Relaxed structures: R-3m Ba2NF(10-14) on P63/mmc WSe2(0001)

3 cells of Ba2NF(10-14) on 10 of WSe2(0001), with [3-2-1-1] along [5-4-10]; the film is strained by +1.3% and −2.6% in the plane and +0.6% along its normal. The learned potential PET-MAD placed the film on the substrate, for up to three pairs of terminations. DFT then relaxed up to 6 Å on each side of the interface, with the rest of the substrate held and the rest of the film rigid, and the same atoms of each slab alone.

The interface (48 Ba, 24 F, 24 N, 80 Se and 40 W atoms), relaxed in r2SCAN+rVV10:
216
Lattice="-1.6497 8.5719 0 -9.8979 -5.7146 0 0 0 60.48" pbc="T T F"
Se -9.892 -1.912 7.015
Se -6.592 -1.912 7.015
Se -8.242 0.946 7.015
Se -4.942 0.946 7.015
Se -1.643 0.946 7.015
Se -9.892 3.803 7.015
Se -6.592 3.803 7.015
Se -3.293 3.803 7.015
Se -4.942 6.66 7.015
Se -1.643 6.66 7.015
W -9.894 -3.816 8.679
W -8.245 -0.959 8.679
W -4.945 -0.959 8.679
W -9.894 1.898 8.679
W -6.595 1.898 8.679
W -3.296 1.898 8.679
W -8.245 4.755 8.679
W -4.945 4.755 8.679
W -1.646 4.755 8.679
W -3.296 7.613 8.679
Se -9.894 -1.912 10.339
Se -6.595 -1.912 10.339
Se -8.245 0.945 10.339
Se -4.945 0.945 10.339
Se -1.646 0.945 10.339
Se -9.894 3.803 10.339
Se -6.595 3.803 10.339
Se -3.295 3.803 10.339
Se -4.945 6.66 10.339
Se -1.646 6.66 10.339
Se -9.898 -3.81 13.655
Se -6.599 -3.81 13.655
Se -8.248 -0.952 13.655
Se -4.949 -0.952 13.655
Se -1.65 -0.952 13.655
Se -9.898 1.905 13.655
Se -6.599 1.905 13.655
Se -3.299 1.905 13.655
Se -4.949 4.762 13.655
Se -1.65 4.762 13.655
W -8.248 -4.762 15.322
W -9.898 -1.905 15.322
W -6.599 -1.905 15.322
W -3.299 -1.905 15.322
W -8.248 0.952 15.322
W -4.949 0.952 15.322
W -1.65 0.952 15.322
W -6.599 3.81 15.322
W -3.299 3.81 15.322
W -1.65 6.667 15.322
Se -9.898 -3.81 16.988
Se -6.599 -3.81 16.988
Se -8.248 -0.952 16.988
Se -4.949 -0.952 16.988
Se -1.65 -0.952 16.988
Se -9.898 1.905 16.988
Se -6.599 1.905 16.988
Se -3.299 1.905 16.988
Se -4.949 4.762 16.988
Se -1.65 4.762 16.988
Se -8.248 -4.762 20.197
Se -9.898 -1.905 20.197
Se -6.599 -1.905 20.197
Se -3.299 -1.905 20.197
Se -8.248 0.952 20.197
Se -4.949 0.952 20.197
Se -1.65 0.952 20.197
Se -6.599 3.81 20.197
Se -3.299 3.81 20.197
Se -1.65 6.667 20.197
W -9.898 -3.81 21.863
W -6.599 -3.81 21.863
W -8.248 -0.952 21.863
W -4.949 -0.952 21.863
W -1.65 -0.952 21.863
W -9.898 1.905 21.863
W -6.599 1.905 21.863
W -3.299 1.905 21.863
W -4.949 4.762 21.863
W -1.65 4.762 21.863
Se -8.248 -4.762 23.529
Se -9.898 -1.905 23.529
Se -6.599 -1.905 23.529
Se -3.299 -1.905 23.529
Se -8.248 0.952 23.529
Se -4.949 0.952 23.529
Se -1.65 0.952 23.529
Se -6.599 3.81 23.529
Se -3.299 3.81 23.529
Se -1.65 6.667 23.529
Se -9.903 -3.81 26.804
Se -6.607 -3.815 26.796
Se -8.259 -0.958 26.802
Se -4.955 -0.961 26.793
Se -9.904 1.897 26.814
Se -6.607 1.898 26.805
Se -3.304 1.903 26.799
Se -4.952 4.755 26.794
Se -1.654 4.762 26.808
Se -3.302 7.613 26.801
W -8.253 -4.76 28.472
W -9.905 -1.906 28.48
W -6.607 -1.912 28.466
W -8.251 0.938 28.478
W -4.95 0.943 28.464
W -1.657 0.95 28.466
W -6.604 3.814 28.464
W -3.306 3.807 28.47
W -4.955 6.656 28.465
W -1.662 6.662 28.483
Se -9.91 -3.819 30.145
Se -6.604 -3.806 30.148
Se -4.967 -0.969 30.133
Se -1.675 -0.952 30.143
Se -9.895 1.905 30.141
Se -6.591 1.909 30.131
Se -3.303 1.897 30.142
Se -4.95 4.762 30.146
Se -8.249 -0.972 30.154
Se -1.653 4.76 30.154
Ba -3.845 -0.295 33.246
Ba -7.725 0.647 33.218
Ba -1.671 7.295 33.217
Ba -8.644 -2.88 33.403
Ba -2.635 3.762 33.401
Ba -6.473 4.733 33.404
N -6.207 -1.503 33.64
N -10.053 -0.563 33.631
F -1.313 1.209 33.577
F -5.102 2.207 33.573
F -8.961 3.152 33.573
N -4.008 6.095 33.634
F -3.753 -0.118 36.073
F -7.615 0.837 36.065
F -1.561 7.502 36.055
N -8.713 -3.012 36.192
Ba -6.279 -1.636 36.165
Ba -10.134 -0.692 36.153
N -2.671 3.647 36.194
N -6.518 4.605 36.196
Ba -4.08 5.97 36.159
Ba -1.231 1.389 36.258
Ba -5.09 2.339 36.26
Ba -8.935 3.293 36.258
Ba -8.754 -3.094 38.971
Ba -2.706 3.573 38.971
Ba -6.555 4.526 38.971
F -6.215 -1.575 39.056
F -10.065 -0.622 39.056
Ba -3.671 -0.051 39.143
Ba -7.521 0.901 39.143
N -1.264 1.282 39.059
N -5.113 2.235 39.059
N -8.963 3.187 39.059
F -4.016 6.045 39.056
Ba -1.472 7.568 39.143
Ba -1.323 1.222 41.81
Ba -5.172 2.174 41.81
Ba -9.021 3.126 41.81
F -8.681 -2.974 41.896
N -3.73 -0.117 41.899
N -7.58 0.835 41.899
F -2.633 3.693 41.896
F -6.482 4.645 41.896
N -1.531 7.502 41.899
Ba -6.137 -1.451 41.983
Ba -9.987 -0.498 41.983
Ba -3.938 6.169 41.983
N -6.196 -1.517 44.739
N -10.046 -0.564 44.739
Ba -3.788 -0.178 44.65
Ba -7.638 0.774 44.65
F -1.25 1.341 44.736
F -5.099 2.293 44.736
F -8.948 3.246 44.736
N -3.997 6.103 44.739
Ba -1.589 7.442 44.65
Ba -8.604 -2.85 44.823
Ba -2.555 3.817 44.823
Ba -6.404 4.769 44.823
Ba -6.255 -1.577 47.49
Ba -10.104 -0.625 47.49
Ba -4.055 6.042 47.49
N -8.662 -2.916 47.579
F -3.716 -0.058 47.575
F -7.565 0.894 47.575
N -2.614 3.751 47.579
N -6.463 4.703 47.579
F -1.516 7.561 47.575
Ba -1.172 1.465 47.663
Ba -5.021 2.417 47.663
Ba -8.87 3.37 47.663
Ba -8.686 -2.945 50.348
Ba -2.637 3.722 50.348
Ba -6.486 4.675 50.348
Ba -3.606 0.107 50.503
Ba -7.455 1.06 50.503
N -1.164 1.468 50.472
Ba -11.305 2.012 50.503
N -5.013 2.421 50.472
N -8.862 3.373 50.472
F -6.146 -1.425 50.582
F -9.995 -0.473 50.582
F -3.947 6.194 50.582
N -3.829 -0.026 53.038
N -7.678 0.926 53.038
N -1.629 7.593 53.038
F -8.733 -2.781 53.206
Ba -1.19 1.367 53.153
Ba -5.039 2.32 53.153
Ba -8.888 3.272 53.153
F -2.684 3.886 53.206
F -6.534 4.839 53.206
Ba -6.067 -1.167 53.42
Ba -9.916 -0.215 53.42
Ba -3.868 6.452 53.42

The strained slab of R-3m Ba2NF(10-14) alone (48 Ba, 24 F and 24 N atoms), relaxed in r2SCAN+rVV10:
96
Lattice="-1.6497 8.5719 0 -9.8979 -5.7146 0 0 0 33.6" pbc="T T F"
Ba -3.838 -0.266 6.747
Ba -7.687 0.686 6.747
Ba -1.638 7.353 6.747
Ba -8.633 -2.813 6.973
F -1.212 1.335 6.97
F -5.061 2.288 6.97
F -8.91 3.24 6.97
Ba -2.584 3.854 6.973
Ba -6.434 4.806 6.973
N -6.183 -1.408 7.121
N -10.032 -0.456 7.121
N -3.983 6.211 7.121
F -3.73 -0.033 9.491
F -7.579 0.919 9.49
F -1.531 7.586 9.491
N -8.69 -2.938 9.633
N -2.641 3.729 9.633
N -6.49 4.682 9.633
Ba -6.254 -1.553 9.662
Ba -10.103 -0.6 9.662
Ba -1.202 1.463 9.74
Ba -5.051 2.415 9.74
Ba -8.9 3.368 9.74
Ba -4.054 6.067 9.662
Ba -8.722 -2.98 12.451
F -6.183 -1.461 12.537
F -10.033 -0.509 12.537
N -1.232 1.396 12.54
N -5.081 2.348 12.54
N -8.931 3.301 12.54
Ba -2.673 3.687 12.451
Ba -6.523 4.64 12.451
F -3.984 6.158 12.537
Ba -3.639 0.062 12.624
Ba -7.488 1.015 12.624
Ba -11.338 1.967 12.624
Ba -1.29 1.335 15.291
Ba -5.139 2.288 15.291
Ba -8.989 3.24 15.291
F -8.649 -2.861 15.376
N -3.698 -0.003 15.379
N -7.547 0.949 15.379
F -2.601 3.807 15.376
F -6.45 4.759 15.376
N -1.499 7.616 15.379
Ba -6.105 -1.337 15.464
Ba -9.954 -0.385 15.464
Ba -3.906 6.282 15.464
Ba -3.756 -0.064 18.131
Ba -7.605 0.888 18.131
Ba -1.557 7.555 18.131
N -6.164 -1.403 18.219
N -10.013 -0.451 18.219
F -1.217 1.455 18.216
F -5.067 2.407 18.216
F -8.916 3.36 18.216
N -3.965 6.216 18.219
Ba -8.571 -2.737 18.303
Ba -2.522 3.93 18.303
Ba -6.372 4.883 18.303
Ba -6.222 -1.464 20.97
Ba -10.072 -0.511 20.97
Ba -4.023 6.156 20.97
N -8.63 -2.802 21.059
F -3.683 0.055 21.056
F -7.533 1.008 21.056
Ba -1.139 1.579 21.143
Ba -4.989 2.531 21.143
Ba -8.838 3.484 21.143
N -2.581 3.865 21.059
N -6.431 4.817 21.059
F -1.484 7.675 21.056
Ba -8.654 -2.831 23.828
Ba -2.605 3.836 23.828
Ba -6.454 4.788 23.828
Ba -3.574 0.221 23.984
Ba -7.423 1.173 23.984
N -1.132 1.582 23.953
Ba -11.272 2.126 23.984
N -4.981 2.535 23.953
N -8.83 3.487 23.953
F -6.114 -1.312 24.062
F -9.963 -0.359 24.062
F -3.914 6.308 24.062
N -3.797 0.087 26.518
N -7.646 1.04 26.518
N -1.597 7.707 26.518
Ba -1.157 1.481 26.634
Ba -5.006 2.434 26.634
Ba -8.856 3.386 26.634
F -8.701 -2.667 26.686
F -2.652 4 26.686
F -6.501 4.952 26.686
Ba -6.035 -1.054 26.901
Ba -9.884 -0.101 26.901
Ba -3.835 6.566 26.901
